Relaxed crystal structures

RbMo2F7 (Fm-3m), relaxed in r2SCAN+U:
{"group": "Fm-3m", "cell": {"a": 8.271}, "sites": [["Rb", "4a", 0, 0, 0], ["F", "4b", 0.5, 0.5, 0.5], ["Mo", "8c", 0.25, 0.25, 0.25], ["F", "24d", 0, 0.25, 0.25]]}

RbAuMo2F6 (Fm-3m), relaxed in r2SCAN+U:
{"group": "Fm-3m", "cell": {"a": 8.534}, "sites": [["Rb", "4a", 0, 0, 0], ["Au", "4b", 0.5, 0.5, 0.5], ["Mo", "8c", 0.25, 0.25, 0.25], ["F", "24d", 0, 0.25, 0.25]]}

RbMo3F6 (C2/m), relaxed in r2SCAN+U:
{"group": "C2/m", "cell": {"a": 12.684, "b": 8.554, "c": 9.469, "beta": 127.27}, "sites": [["Rb", "4i", 0.2349, 0, 0.3159], ["Mo", "4i", 0.2933, 0, 0.7553], ["Mo", "8j", 0.0549, 0.3155, 0.8852], ["F", "4g", 0, 0.1528, 0], ["F", "4i", 0.4054, 0, 0.2305], ["F", "8j", 0.1469, 0.3254, 0.344], ["F", "8j", 0.2499, 0.312, 0.1378]]}

RbMo2F6 (I-4m2), relaxed in r2SCAN+U:
{"group": "I-4m2", "cell": {"a": 5.929, "c": 9.453}, "sites": [["Rb", "2a", 0, 0, 0], ["Mo", "2c", 0, 0.5, 0.25], ["Mo", "2d", 0, 0.5, 0.75], ["F", "4f", 0, 0.5, 0.0341], ["F", "8h", 0.2473, 0.7473, 0.25]]}
